Relaxed structures: P63mc ZnO(0001)A on R-3m MgAl2Se4(0001)

4 cells of ZnO(0001)A on 3 of MgAl2Se4(0001), with [2-1-10] along [10-10]; the film is strained by +3.8% and +3.8% in the plane and −4.2% along its normal. The learned potential PET-MAD placed the film on the substrate, for up to three pairs of terminations. DFT then relaxed up to 6 Å on each side of the interface, with the rest of the substrate held and the rest of the film rigid, and the same atoms of each slab alone.

The slab of R-3m MgAl2Se4(0001) alone (12 Al, 6 Mg and 24 Se atoms), relaxed in r2SCAN+rVV10:
42
Lattice="0 6.7102 0 -5.8112 -3.3551 0 0 0 35.84" pbc="T T F"
Se -5.808 1.104 6.714
Se -1.934 1.104 6.714
Se -3.871 4.459 6.714
Al -5.809 -1.133 7.774
Al -3.872 2.222 7.774
Al -1.934 5.577 7.774
Se -5.81 -1.119 10.057
Se -3.873 2.236 10.057
Se -1.936 5.591 10.057
Mg -3.874 -2.237 11.491
Mg -1.937 1.118 11.491
Mg 0 4.473 11.491
Se -3.874 0 12.924
Se 0 0 12.924
Se -1.937 3.355 12.924
Al -3.874 0 15.208
Al 0 0 15.208
Al -1.937 3.355 15.208
Se -3.874 -2.237 16.261
Se -1.937 1.118 16.261
Se 0 4.474 16.261
Se -3.874 0 19.579
Se 0 0 19.579
Se -1.937 3.355 19.579
Al -3.874 -2.237 20.631
Al -1.937 1.118 20.631
Al 0 4.473 20.631
Se -3.874 -2.237 22.916
Se -1.937 1.118 22.916
Se 0 4.474 22.916
Mg -3.874 0 24.348
Mg 0 0 24.348
Mg -1.937 3.355 24.348
Se -1.937 -1.119 25.784
Se -3.874 2.236 25.784
Se 0 2.236 25.784
Al -5.809 -1.12 28.068
Al -3.872 2.235 28.068
Al -1.935 5.589 28.068
Se -3.871 -0.002 29.122
Se -5.81 3.353 29.122
Se -1.935 3.352 29.123
